Relaxed point defects in BaZrO3 (I4/mcm)

Each is one defect in a periodic cell, named by the atoms that it adds and removes. Nearby atoms may have rearranged, and its site needn't be the most stable one. Unless it was free, the lattice is the bulk crystal's, which may come from another functional.

O in place of one Zr atom (Ba12O37Zr11, charge -3, atomic moments summing to 0.9 μB), loosely relaxed in r2SCAN:
60
Lattice="2.9727 -8.9182 -4.206 8.9182 -2.9727 4.206 -2.9727 -8.9182 4.206" pbc="T T T"
Ba 2.957 -11.659 -2.257
Ba 5.697 -8.93 -2.269
O 2.898 -8.872 -1.887
O 1.673 -16.285 0.042
Zr 2.981 -14.831 -0.019
Zr -0.003 -11.872 0.037
Zr 5.926 -11.877 0.001
O 4.526 -10.339 -0.016
Zr 8.882 -8.91 0.011
Zr 0.006 -5.975 0.035
Zr 5.945 -5.951 0.016
O 1.592 -4.601 0.007
Zr 2.973 -3.029 0.009
O 7.313 -13.457 0.123
O 1.426 -13.401 0.099
O 4.409 -13.262 0.093
O 1.537 -10.47 0.102
O 7.45 -10.454 0.076
Zr 2.965 -8.919 0.067
O 4.381 -7.347 0.065
O 1.568 -1.675 0.064
O 1.399 -7.518 0.227
O 7.335 -7.449 0.23
Ba -0.003 -15.092 1.917
Ba 9.131 -11.877 1.957
O 5.738 -17.694 2.138
O 3.052 -14.924 2.135
Ba 5.93 -14.876 2.108
O 0.01 -11.91 2.124
Ba 2.944 -11.918 2.13
O 5.865 -11.818 2.148
Ba 5.942 -8.903 2.125
Ba 2.973 -5.949 2.118
O 5.832 -5.907 2.14
O -0.044 -5.812 2.111
O 8.931 -14.893 2.168
O 3.095 -9.032 2.216
O 8.997 -8.973 2.151
Ba 8.972 -6.035 2.212
O 3.026 -3.069 2.152
Ba 5.931 -2.952 2.24
Ba 0.058 -8.972 2.26
O 7.358 -19.123 4.091
Zr 5.963 -11.881 4.137
O 7.363 -10.323 4.141
O 1.6 -7.341 4.1
O 7.331 -16.224 4.218
O 4.557 -13.45 4.151
O 1.637 -13.311 4.204
O 1.467 -10.382 4.244
O 7.487 -7.398 4.155
Zr 5.938 -5.946 4.227
O 7.5 -13.265 4.268
Zr 2.98 -8.939 4.279
O 4.516 -7.558 4.305
O 7.244 -4.513 4.278
O 4.426 -10.489 4.455
O 5.527 -12.405 6.406
O 6.447 -11.421 6.399
Ba 5.926 -8.87 6.439

O in place of one Zr atom (Ba12O37Zr11, charge +1, atomic moments summing to 0.9 μB), loosely relaxed in r2SCAN:
60
Lattice="2.9727 -8.9182 -4.206 8.9182 -2.9727 4.206 -2.9727 -8.9182 4.206" pbc="T T T"
Ba 3.002 -11.786 -2.159
Ba 5.756 -8.922 -2.236
Ba 2.955 -6.078 -2.204
O 2.954 -8.969 -1.988
O 1.579 -16.288 -0.056
Zr 3.005 -14.815 0.018
O 1.516 -13.324 -0.026
O 7.545 -13.309 -0.006
Zr 0.016 -11.876 -0.009
Zr 5.964 -11.866 -0.046
O 7.385 -10.355 -0.004
O 10.307 -10.335 -0.015
Zr 8.882 -8.912 -0.016
O 4.461 -7.414 0.035
Zr -0.01 -5.957 0.025
Zr 5.938 -5.939 0.004
O 1.532 -4.539 0.001
O 4.484 -4.448 0.033
Zr 2.961 -3.02 -0.038
O 4.53 -13.371 0.053
O 1.488 -10.374 0.056
O 4.47 -10.42 0.073
Zr 2.974 -8.901 0.057
O 1.46 -7.435 0.061
Ba 9.073 -11.845 2.03
O 5.903 -17.792 2.11
Ba 5.93 -14.895 2.103
O 2.977 -14.837 2.121
O 8.994 -14.71 2.08
O 0.065 -11.956 2.084
Ba 2.941 -11.894 2.082
O 6.015 -11.872 2.124
Ba 5.951 -8.922 2.076
O 8.864 -8.921 2.133
Ba 8.97 -6.028 2.084
O 0.028 -5.897 2.132
Ba 2.946 -5.946 2.087
O 5.967 -5.938 2.131
O 2.969 -2.976 2.103
Ba 5.874 -2.941 2.079
Ba -0.082 -8.926 2.191
O 3.031 -8.918 2.162
O 8.592 -3.328 3.728
O 7.616 -4.265 3.971
Zr 5.954 -11.898 4.074
O -1.463 -10.544 4.122
O 4.455 -16.317 4.224
O 7.428 -16.309 4.174
O 4.481 -13.363 4.222
O 1.486 -10.408 4.209
Zr 2.936 -8.949 4.242
O 1.542 -7.401 4.209
O 7.505 -7.307 4.231
Zr 5.857 -6.047 4.208
O 4.476 -10.434 4.331
O 4.493 -7.44 4.264
O 7.417 -13.341 4.35
O 7.375 -10.387 4.378
Ba 5.942 -9.026 6.447
O 5.766 -12.056 6.583

Ba in place of one O atom (Ba13O35Zr12, charge +2), loosely relaxed in r2SCAN:
60
Lattice="2.9727 -8.9182 -4.206 8.9182 -2.9727 4.206 -2.9727 -8.9182 4.206" pbc="T T T"
Ba 2.237 -9.654 -2.073
O 4.323 -10.363 -0.293
O 1.505 -7.602 -0.282
O 1.575 -16.342 -0.218
Zr 5.84 -11.844 -0.081
O 7.365 -10.374 -0.06
Zr 0.052 -6.045 -0.066
O 1.528 -4.537 -0.059
O 1.5 -13.406 -0.023
O 4.442 -13.381 -0.007
O 7.381 -13.351 0.042
Zr 0.012 -11.861 -0.007
Zr 5.961 -5.927 0.034
Zr 2.993 -14.927 0.05
O 10.442 -10.495 0.24
O 1.503 -10.432 0.238
O 4.498 -7.355 0.2
O 1.354 -1.486 0.242
Zr 3.086 -8.823 0.321
O 5.759 -11.765 2.032
Ba 8.331 -11.699 2.014
O 0.18 -6.103 2.048
Ba 0.175 -3.563 2.039
Ba 3.019 -17.796 2.113
O 2.912 -14.904 2.116
Ba 5.956 -14.856 2.112
Ba 0.046 -14.791 2.101
O 9.001 -14.838 2.122
Ba 2.919 -11.936 2.117
O -0.112 -11.812 2.125
Ba 0.027 -8.929 2.051
O 8.833 -8.905 2.087
Ba 8.911 -5.983 2.091
O 5.961 -5.924 2.132
O 2.967 -3.087 2.081
Ba 5.878 -2.989 2.109
O 6.079 -17.908 2.172
Ba 5.988 -8.794 2.206
Ba 3.079 -5.914 2.211
O 3.055 -8.81 2.252
O 7.412 -4.431 4.022
O 7.409 -13.353 4.078
O 7.404 -10.388 4.136
Zr 5.971 -17.811 4.218
O 7.453 -16.359 4.224
O 4.496 -16.33 4.194
O 4.464 -13.377 4.208
O 1.521 -13.305 4.18
Zr -0.006 -11.872 4.186
Zr 5.861 -11.882 4.154
O 1.429 -10.35 4.229
O 4.419 -10.42 4.241
O 7.48 -7.462 4.237
Zr 5.979 -5.902 4.232
Zr 2.986 -8.915 4.329
O 1.552 -7.407 4.346
O 4.506 -7.416 4.273
O 6.06 -11.837 6.188
Ba 5.989 -8.84 6.271
Zr 6.02 -11.807 8.124

Ba in place of one O atom (Ba13O35Zr12, charge +4), loosely relaxed in r2SCAN:
60
Lattice="2.9727 -8.9182 -4.206 8.9182 -2.9727 4.206 -2.9727 -8.9182 4.206" pbc="T T T"
Ba 2.246 -9.685 -2.068
O 4.284 -10.351 -0.286
O 1.546 -7.618 -0.245
O 4.444 -7.46 -0.171
O 4.441 -13.435 -0.054
Zr 5.808 -11.84 -0.083
Zr 0.051 -6.084 -0.063
O 1.489 -13.407 -0.048
O 7.389 -13.336 0.013
Zr 0.02 -11.846 -0.019
O 7.315 -10.351 0.01
Zr 5.944 -5.942 0.022
O 1.528 -4.563 0.002
Zr 2.958 -14.96 0.081
O 1.441 -16.414 0.246
O 10.445 -10.527 0.214
O 1.345 -1.456 0.172
O 1.551 -10.36 0.29
Zr 3.098 -8.816 0.452
O 5.722 -11.84 2.026
Ba 8.333 -11.705 1.982
Ba 0.17 -3.623 2.043
Ba 3.06 -17.842 2.135
Ba 0.013 -14.754 2.093
O 3.023 -14.788 2.134
Ba 5.911 -14.846 2.113
O 9.315 -14.506 2.097
Ba 2.904 -11.97 2.136
O -0.114 -11.882 2.087
Ba 0.054 -8.955 2.089
O 8.929 -8.875 2.091
O 0.017 -6.188 2.089
O 5.84 -6.031 2.131
Ba 8.917 -6.016 2.064
O 2.968 -3.01 2.072
Ba 5.826 -2.996 2.086
O 5.941 -17.984 2.182
Ba 6.041 -8.808 2.203
Ba 3.046 -5.867 2.233
O 3.202 -8.655 2.316
O 7.471 -4.395 3.95
O 7.39 -10.385 4.028
O 7.478 -16.352 4.075
O 7.408 -13.373 4.056
Zr 5.845 -11.897 4.103
O 1.455 -10.381 4.141
Zr 5.986 -17.818 4.222
O 4.494 -16.334 4.222
O 1.48 -13.348 4.202
Zr -0.024 -11.875 4.184
O 4.432 -10.406 4.245
O 7.465 -7.467 4.225
Zr 5.979 -5.899 4.222
O 4.433 -13.374 4.338
O 1.488 -7.461 4.322
Zr 2.989 -8.923 4.371
O 4.506 -7.372 4.484
O 6.218 -11.682 6.12
Ba 5.997 -8.829 6.248
Zr 6.012 -11.807 7.976

Ba in place of one O atom (Ba13O35Zr12, charge -2, atomic moments summing to 1.2 μB), loosely relaxed in r2SCAN:
60
Lattice="2.9727 -8.9182 -4.206 8.9182 -2.9727 4.206 -2.9727 -8.9182 4.206" pbc="T T T"
Ba 5.946 -8.911 -2.095
Ba 1.635 -10.14 -1.924
O 4.324 -10.447 -0.208
O 4.541 -13.477 -0.057
O 7.297 -10.254 -0.071
O 1.486 -7.533 -0.102
Zr 2.979 -14.91 0.036
O 1.555 -13.384 0.003
O 7.448 -13.313 0.039
Zr 5.892 -11.865 -0.049
Zr 0.06 -11.83 -0.001
O 4.519 -7.428 -0.047
Zr 0.035 -6.005 -0.035
O 1.602 -4.591 0.007
O 1.48 -16.323 0.074
Zr 3.035 -8.881 0.212
O 1.536 -10.35 0.607
Ba 8.253 -11.499 1.988
Ba 0.422 -3.48 2.018
O 5.884 -17.751 2.097
O 8.807 -15.04 2.09
O 3.059 -14.851 2.104
Ba 5.999 -14.854 2.111
Ba 0.007 -14.838 2.083
O -0.094 -11.993 2.112
Ba 2.979 -11.937 2.133
O 5.703 -11.79 2.076
Ba -0.05 -8.922 2.144
O 8.927 -8.9 2.086
O 0.044 -6.085 2.078
O 5.86 -5.988 2.092
O 3.075 -3.015 2.064
O 3.25 -8.73 2.18
Ba 5.971 -8.741 2.183
Ba 3.113 -5.941 2.169
O 7.468 -4.446 3.881
O 7.41 -19.252 4.06
O 7.411 -13.325 4.149
Zr 0.057 -11.877 4.134
O 1.541 -10.41 4.1
Zr 5.988 -17.763 4.169
O 4.507 -16.272 4.246
O 7.436 -16.325 4.186
Zr 3.001 -14.85 4.214
O 1.543 -13.369 4.152
O -1.408 -10.42 4.168
O 7.352 -10.313 4.16
O 1.467 -7.482 4.188
O 4.468 -7.408 4.25
O 7.53 -7.409 4.203
O 4.457 -13.354 4.286
Zr 5.898 -11.873 4.254
O 4.437 -10.382 4.328
Zr 2.999 -8.892 4.257
Zr 5.995 -5.894 4.251
Ba 5.986 -14.841 6.283
Ba 2.983 -11.885 6.317
O 6.05 -11.861 6.28
Ba 5.961 -8.872 6.328
Zr 5.953 -11.875 8.383

Ba in place of one O atom (Ba13O35Zr12, charge -4), loosely relaxed in r2SCAN:
60
Lattice="2.9727 -8.9182 -4.206 8.9182 -2.9727 4.206 -2.9727 -8.9182 4.206" pbc="T T T"
Zr 2.964 -8.945 -4.158
Ba 3.76 -12.135 -2.06
Ba 1.57 -10.39 -2.087
Ba 2.971 -5.972 -2.113
Zr 2.933 -8.963 -0.062
O 4.47 -7.413 -0.092
Zr 2.962 -14.868 0.027
Zr 0.013 -11.879 -0.006
Zr 6.004 -11.873 0.026
O 4.49 -10.428 -0.012
O 7.37 -10.269 0.011
Zr 0.007 -5.887 0.033
O 1.582 -4.521 0.002
O 1.495 -16.313 0.079
O 4.589 -13.488 0.05
O 7.446 -7.379 0.084
O 1.495 -13.403 0.179
O 7.517 -13.303 0.153
O 1.412 -7.405 0.155
O 1.477 -10.394 0.484
Ba 2.956 -17.771 2.098
O 5.877 -17.719 2.083
O 8.69 -15.213 2.087
O 3.132 -14.917 2.104
Ba 6.002 -14.838 2.095
O -0.155 -11.882 2.113
Ba 3.011 -11.864 2.091
O 5.814 -11.812 2.142
Ba 8.469 -11.404 2.136
Ba -0.027 -8.92 2.115
O 8.993 -8.863 2.107
O 3.168 -8.832 2.115
Ba 5.867 -8.816 2.079
Ba 3.031 -6.072 2.067
O 5.735 -5.951 2.053
O -0.087 -5.848 2.127
O 3.314 -3.039 2.091
O 7.444 -4.478 3.76
O 1.535 -13.372 4.009
O 7.39 -7.454 4.023
O 7.393 -19.277 4.061
O 7.416 -13.333 4.132
Zr 0.08 -11.873 4.126
O 1.54 -10.401 4.083
O 1.427 -7.486 4.086
Zr 5.984 -17.768 4.168
O 7.41 -16.337 4.238
Zr 2.967 -14.857 4.195
O -1.391 -10.4 4.235
O 7.359 -10.305 4.212
Zr 2.982 -8.894 4.176
O 4.377 -7.38 4.153
Zr 5.952 -5.944 4.205
O 4.452 -13.354 4.313
Zr 5.92 -11.878 4.277
O 4.441 -10.38 4.319
Ba 5.973 -14.859 6.298
Ba 3.01 -11.896 6.312
O 6.107 -11.84 6.295
Ba 5.956 -8.919 6.324

Ba in place of one O atom (Ba13O35Zr12, charge +3, atomic moments summing to 0.5 μB), loosely relaxed in r2SCAN:
60
Lattice="2.9727 -8.9182 -4.206 8.9182 -2.9727 4.206 -2.9727 -8.9182 4.206" pbc="T T T"
Ba 2.161 -9.737 -2.056
O 4.286 -10.363 -0.295
O 1.527 -7.616 -0.28
O 1.523 -16.344 -0.088
Zr 5.824 -11.836 -0.085
Zr 0.057 -6.065 -0.069
O 1.508 -13.394 -0.039
O 4.453 -13.403 -0.029
O 7.387 -13.335 0.028
Zr 0.014 -11.857 -0.001
O 7.326 -10.346 -0.03
Zr 5.965 -5.924 0.03
O 1.539 -4.56 -0.037
Zr 2.992 -14.931 0.058
O 4.498 -7.394 0.11
O 10.432 -10.523 0.235
O 1.349 -1.473 0.215
O 1.515 -10.392 0.285
Zr 3.093 -8.812 0.372
O 5.732 -11.791 2.031
Ba 8.307 -11.677 1.993
Ba 0.201 -3.614 2.025
Ba 3.006 -17.805 2.119
O 2.953 -14.863 2.125
Ba 0.043 -14.808 2.089
Ba 5.935 -14.848 2.108
O 9.165 -14.663 2.111
Ba 2.91 -11.952 2.121
O -0.12 -11.853 2.109
Ba 0.032 -8.935 2.069
O 8.872 -8.892 2.085
O 0.133 -6.148 2.059
O 5.92 -5.965 2.135
Ba 8.916 -5.997 2.085
O 2.969 -3.052 2.075
Ba 5.857 -2.988 2.105
O 6.019 -17.953 2.175
Ba 6.009 -8.791 2.211
Ba 3.078 -5.892 2.221
O 3.11 -8.746 2.273
O 7.442 -4.422 3.991
O 7.478 -16.368 4.137
O 7.401 -13.366 4.069
Zr 5.855 -11.883 4.132
O 7.4 -10.391 4.104
Zr 5.972 -17.809 4.215
O 4.511 -16.316 4.202
O 1.506 -13.324 4.192
Zr -0.007 -11.879 4.181
O 1.441 -10.363 4.181
O 4.433 -10.403 4.239
O 7.474 -7.471 4.233
Zr 5.976 -5.902 4.227
O 4.449 -13.361 4.272
O 1.526 -7.431 4.338
Zr 2.983 -8.92 4.352
O 4.503 -7.393 4.373
O 6.108 -11.785 6.175
Ba 6.001 -8.84 6.258
Zr 6.018 -11.806 8.079

Ba in place of one O atom (Ba13O35Zr12, charge -1, atomic moments summing to 0.7 μB), loosely relaxed in r2SCAN:
60
Lattice="2.9727 -8.9182 -4.206 8.9182 -2.9727 4.206 -2.9727 -8.9182 4.206" pbc="T T T"
Ba 3.171 -12.263 -2.216
Ba 1.523 -9.614 -1.962
O 4.291 -10.505 -0.319
O 7.261 -10.226 -0.182
O 1.488 -16.284 -0.083
O 4.505 -13.48 -0.114
Zr 5.827 -11.887 -0.105
Zr 2.99 -14.89 0.015
O 7.417 -13.338 0.015
Zr 0.024 -11.858 0.011
O 1.628 -7.474 -0.035
Zr 0.053 -6.049 -0.048
Zr 5.99 -5.944 0.036
O 1.519 -4.5 -0.011
O 1.556 -13.368 0.078
O 10.399 -10.511 0.108
O 4.655 -7.514 0.066
Zr 3.16 -8.921 0.219
O 1.546 -10.431 0.434
Ba 7.936 -11.442 1.916
O 3.04 -3.07 2.035
Ba 2.964 -17.816 2.09
O 6.013 -17.837 2.136
O 9.191 -14.983 2.146
Ba 0.04 -14.89 2.083
O 3.054 -14.876 2.111
Ba 5.943 -14.875 2.101
Ba 2.917 -11.962 2.139
O -0.133 -11.901 2.112
O 5.523 -11.839 2.057
Ba 0.044 -8.921 2.072
O 8.898 -8.889 2.084
O 0.067 -6.008 2.081
Ba 3.05 -5.936 2.141
O 5.897 -5.944 2.131
Ba 5.924 -2.984 2.121
O 3.176 -8.766 2.224
Ba 5.958 -8.679 2.267
O 7.599 -4.536 3.979
O 1.48 -13.433 4.136
O 7.373 -13.406 4.057
Zr 5.982 -17.807 4.188
O 7.509 -16.39 4.17
O 4.598 -16.244 4.229
Zr 0.034 -11.899 4.164
Zr 5.859 -11.889 4.208
O 1.559 -10.445 4.157
O 7.385 -10.355 4.236
O 1.473 -7.49 4.247
O 7.486 -7.456 4.184
O 4.405 -13.333 4.32
O -1.406 -10.372 4.283
O 4.49 -10.354 4.339
Zr 3.011 -8.901 4.285
O 4.478 -7.361 4.337
Zr 6.004 -5.841 4.273
O 6.12 -11.925 6.236
Ba 5.975 -14.899 6.303
Ba 6.006 -8.843 6.282
Zr 6.061 -11.872 8.239

Ba in place of one O atom (Ba13O35Zr12, charge -3, atomic moments summing to 0.7 μB), loosely relaxed in r2SCAN:
60
Lattice="2.9727 -8.9182 -4.206 8.9182 -2.9727 4.206 -2.9727 -8.9182 4.206" pbc="T T T"
Zr 2.958 -8.93 -4.159
Ba 1.582 -10.309 -2.062
Ba 5.923 -8.897 -2.094
O 4.488 -7.406 -0.057
Zr 2.961 -14.905 0.033
O 4.581 -13.474 -0.031
O 1.543 -13.381 0.022
Zr 0.035 -11.861 -0.015
Zr 5.955 -11.869 0
O 4.425 -10.472 -0.04
O 7.332 -10.272 -0.011
Zr 2.957 -8.925 0.008
Zr 0.014 -5.945 0.002
O 1.605 -4.554 0.006
O 1.487 -16.312 0.09
O 7.494 -13.285 0.067
O 1.436 -7.445 0.077
O 1.499 -10.382 0.484
O 5.941 -17.744 2.086
O 8.649 -15.136 2.095
Ba 0.023 -14.863 2.099
O 3.063 -14.826 2.104
Ba 5.984 -14.833 2.097
O -0.069 -11.932 2.112
Ba 2.998 -11.876 2.101
O 5.82 -11.84 2.106
Ba 8.425 -11.393 2.067
Ba -0.019 -8.913 2.127
O 3.167 -8.805 2.122
Ba 5.884 -8.803 2.102
O 8.932 -8.828 2.104
O -0.014 -6.013 2.113
Ba 3.08 -6.038 2.091
O 5.84 -6.006 2.077
Ba 0.558 -3.418 2.057
O 3.144 -2.987 2.095
Ba 5.955 -2.963 2.118
O 7.448 -4.454 3.781
O 7.371 -19.289 4.103
O 1.549 -13.357 4.144
Zr 0.068 -11.869 4.124
O 1.532 -10.4 4.106
Zr 5.99 -17.759 4.16
O 4.49 -16.284 4.213
Zr 2.987 -14.854 4.207
O 7.422 -13.325 4.179
O -1.421 -10.437 4.182
O 7.338 -10.283 4.154
Zr 2.992 -8.894 4.2
O 1.456 -7.481 4.18
O 4.439 -7.411 4.154
O 7.498 -7.386 4.224
Zr 5.977 -5.92 4.231
O 7.435 -16.35 4.251
O 4.466 -13.352 4.314
Zr 5.919 -11.874 4.281
O 4.428 -10.399 4.286
Ba 5.988 -14.844 6.299
O 6.102 -11.79 6.29
Ba 5.96 -8.901 6.343

Ba in place of one Zr atom (Ba13O36Zr11, charge -2), loosely relaxed in r2SCAN:
60
Lattice="2.9727 -8.9182 -4.206 8.9182 -2.9727 4.206 -2.9727 -8.9182 4.206" pbc="T T T"
Ba 2.921 -11.955 -2.031
Ba 5.993 -8.914 -2.046
O 2.637 -8.611 -1.822
O 4.555 -10.289 -0.144
Zr 3.021 -14.837 0.004
O 4.309 -13.162 -0.039
Zr 5.962 -11.921 -0.029
O 7.561 -10.524 0.027
O 4.372 -7.331 0.02
Zr 0.037 -5.955 0.004
Zr 5.956 -5.95 0.01
O 1.753 -4.777 -0.023
Zr 3.009 -3.045 -0.002
Ba 0.012 -0.094 0.035
O 1.993 -16.484 0.115
O 7.137 -13.623 0.09
O 1.348 -13.519 0.069
O 1.598 -10.553 0.055
Zr 2.958 -8.926 0.062
O 7.289 -7.525 0.07
O 1.306 -2.126 0.131
O 1.302 -7.568 0.291
O 5.849 -11.816 2.031
O 5.779 -17.748 2.099
O 8.973 -14.978 2.116
Ba 0.02 -14.878 2.079
Ba 5.931 -14.869 2.125
O 3.107 -14.826 2.123
O -0.036 -11.858 2.094
Ba 2.975 -11.894 2.095
Ba 8.885 -11.87 2.141
Ba 0.002 -8.93 2.11
Ba 5.941 -8.917 2.086
O 9.016 -8.92 2.106
Ba 2.993 -5.972 2.089
O 5.864 -5.957 2.104
Ba 8.927 -5.983 2.09
O -0.099 -5.826 2.104
O 3.153 -3.063 2.099
O 3.038 -8.987 2.161
O 7.563 -18.854 4.008
O 7.565 -13.258 4.042
O 7.333 -10.237 4.018
O 1.679 -13.279 4.127
Zr 5.949 -11.884 4.139
O 7.594 -7.265 4.143
O 1.736 -7.213 4.11
Zr 5.943 -17.811 4.215
O 7.226 -16.103 4.231
Zr 8.899 -14.876 4.204
O 1.317 -10.269 4.203
Zr 2.952 -8.91 4.225
O 4.593 -7.647 4.232
Zr 5.899 -5.987 4.212
O 6.832 -4.28 4.184
O 4.595 -13.486 4.278
O 4.311 -10.535 4.256
O 6.231 -11.757 6.052
Ba 5.984 -8.942 6.246
Ba 2.963 -11.871 6.283

Ba in place of one Zr atom (Ba13O36Zr11, charge -1, atomic moments summing to 0.9 μB), loosely relaxed in r2SCAN:
60
Lattice="2.9727 -8.9182 -4.206 8.9182 -2.9727 4.206 -2.9727 -8.9182 4.206" pbc="T T T"
Ba 2.913 -11.957 -2.031
Ba 5.998 -8.904 -2.048
O 2.613 -8.601 -1.835
O 4.556 -10.286 -0.147
Zr 3.024 -14.836 0.006
O 4.315 -13.176 -0.043
Zr 5.959 -11.913 -0.031
O 7.552 -10.517 0.023
O 4.372 -7.332 0.014
Zr 0.018 -5.95 0.002
Zr 5.956 -5.948 0.009
O 1.738 -4.748 -0.012
Zr 3.023 -3.04 -0.006
Ba 0.022 -0.084 0.04
O 2.005 -16.512 0.11
O 7.163 -13.604 0.083
O 1.354 -13.523 0.068
O 1.599 -10.548 0.059
Zr 2.968 -8.931 0.073
O 7.292 -7.529 0.075
O 1.283 -2.127 0.112
O 1.324 -7.556 0.271
O 5.841 -11.819 2.042
O 5.784 -17.75 2.099
O 8.975 -14.983 2.114
Ba 0.015 -14.87 2.079
Ba 5.934 -14.864 2.122
O 3.105 -14.833 2.122
O -0.035 -11.862 2.096
Ba 2.979 -11.901 2.094
Ba 8.871 -11.867 2.139
Ba 0.01 -8.935 2.102
Ba 5.937 -8.917 2.096
O 9.012 -8.916 2.107
Ba 2.997 -5.97 2.093
O 5.865 -5.953 2.106
O -0.094 -5.834 2.102
O 3.147 -3.053 2.099
O 3.041 -8.984 2.152
O 7.561 -18.874 4.008
O 7.56 -13.261 4.039
O 7.328 -10.243 4.035
O 1.664 -13.279 4.126
Zr 5.943 -11.884 4.137
O 7.594 -7.263 4.142
O 1.733 -7.218 4.108
Zr 5.936 -17.805 4.216
O 7.233 -16.119 4.227
Zr 8.9 -14.874 4.202
O 1.318 -10.266 4.201
Zr 2.954 -8.912 4.227
O 4.596 -7.64 4.237
Zr 5.896 -5.997 4.212
O 6.848 -4.27 4.207
O 4.587 -13.483 4.27
O 4.313 -10.535 4.267
O 6.24 -11.792 6.072
Ba 5.952 -14.89 6.281
Ba 2.969 -11.883 6.289
Ba 5.981 -8.937 6.25

Zr in place of one O atom (Ba12O35Zr13, charge +2, atomic moments summing to 1.6 μB), relaxed in r2SCAN:
60
Lattice="2.9727 -8.9182 -4.206 8.9182 -2.9727 4.206 -2.9727 -8.9182 4.206" pbc="T T T"
Ba 2.98 -11.899 -2.464
O 3.065 -9.052 -2.144
Ba 5.92 -9.014 -2.123
O 1.461 -10.481 -0.165
Zr 2.939 -15.03 -0.137
O 4.353 -13.391 -0.146
O 7.377 -13.374 -0.138
O 1.493 -7.478 -0.148
O 4.48 -7.509 -0.095
O 1.497 -4.473 -0.138
O 1.416 -16.336 0.023
Zr 5.869 -11.93 0.002
O 7.298 -10.392 -0.038
Zr 2.942 -8.97 -0.028
Zr 8.856 -8.95 -0.018
Zr 5.911 -5.992 -0.024
O 4.219 -10.64 0.096
O 10.323 -10.472 0.079
O 4.458 -4.475 0.212
Zr 2.531 -12.29 0.523
O 0.542 -12.068 1.946
O 8.715 -14.833 2.041
O 2.805 -14.384 1.972
O 0.059 -6.109 2.032
O 5.961 -6.088 2.049
Ba 2.961 -5.945 2.047
O 2.839 -2.914 2.043
O 6.024 -17.895 2.117
Ba -0.003 -14.888 2.079
Ba 5.829 -14.817 2.068
O 5.952 -11.996 2.126
Ba 8.909 -11.915 2.064
Ba 0.066 -9.024 2.054
Ba 5.908 -8.952 2.106
O 2.891 -8.893 2.113
O 8.772 -8.889 2.062
Ba 8.813 -5.981 2.069
Ba 5.902 -2.984 2.266
Ba 3.129 -11.775 3.045
O 4.426 -16.341 3.987
O -1.481 -10.448 3.962
Zr 8.738 -14.91 4.076
O 7.506 -10.476 4.149
Zr 8.915 -8.966 4.135
O 7.398 -4.491 4.144
Zr 0.003 -11.916 4.176
O 7.381 -7.483 4.243
O 4.382 -7.367 4.153
Zr 5.891 -5.972 4.154
Zr 8.89 -2.988 4.183
O 7.407 -16.412 4.264
O 4.525 -13.447 4.344
Zr 6.045 -11.888 4.278
O 1.436 -10.345 4.313
O 4.636 -10.229 4.27
Zr 2.977 -8.828 4.258
O 7.471 -13.361 4.424
O 1.495 -7.403 4.418
O 5.903 -11.786 6.323
Ba 5.917 -8.945 6.269

Zr in place of one O atom (Ba12O35Zr13, charge +4), loosely relaxed in r2SCAN:
60
Lattice="2.9727 -8.9182 -4.206 8.9182 -2.9727 4.206 -2.9727 -8.9182 4.206" pbc="T T T"
Ba 5.889 -9.052 -2.065
O 2.888 -8.891 -2.129
Ba 2.955 -5.964 -2.057
Zr 2.665 -12.261 -0.558
O 4.219 -10.664 -0.172
O 1.377 -16.217 -0.064
O 1.547 -4.557 -0.075
Zr 5.949 -11.92 0.044
O 7.328 -10.407 -0.015
Zr 2.96 -8.931 0.024
Zr 8.859 -8.949 -0.046
O 4.466 -7.535 0.029
Zr 5.936 -6.009 0.031
Zr 3.005 -15.092 0.141
O 7.35 -13.451 0.212
O 1.58 -10.614 0.183
O 1.436 -7.499 0.166
O 7.443 -7.432 0.197
O 4.248 -13.3 0.303
Ba 0.152 -2.791 1.121
O 5.763 -17.738 2.115
Ba 5.87 -14.868 2.138
O -0.088 -11.896 2.12
Ba 8.947 -11.93 2.082
O 5.899 -11.738 2.133
O 8.968 -9.1 2.11
Ba 0.013 -9.008 2.099
O 3.098 -8.991 2.128
Ba 5.935 -8.922 2.122
Ba 2.944 -5.939 2.069
O 2.962 -3.097 2.107
Ba 5.95 -2.984 2.119
O 3.011 -15.092 2.168
O 5.779 -5.915 2.157
O 9.539 -15.048 2.372
Ba 3.063 -11.845 2.449
O -0.196 -5.203 2.492
O 1.512 -7.429 3.99
O 7.453 -7.417 4.001
Zr 8.877 -20.687 4.139
O 7.377 -19.311 4.081
O 1.512 -13.412 4.134
O 7.459 -13.338 4.051
O -1.327 -10.229 4.115
Zr 8.914 -8.947 4.076
O 7.329 -4.386 4.109
O 7.417 -16.384 4.178
O 4.472 -13.412 4.228
Zr 0.114 -11.911 4.192
Zr 5.958 -11.834 4.235
O 1.544 -10.44 4.242
Zr 3.013 -8.91 4.236
Zr 5.91 -5.959 4.158
Zr 8.716 -14.858 4.299
O 4.465 -10.393 4.342
O 7.45 -10.365 4.382
O 4.484 -7.424 4.382
Ba 5.873 -14.834 6.169
O 5.982 -11.978 6.296
Ba 5.978 -8.866 6.287
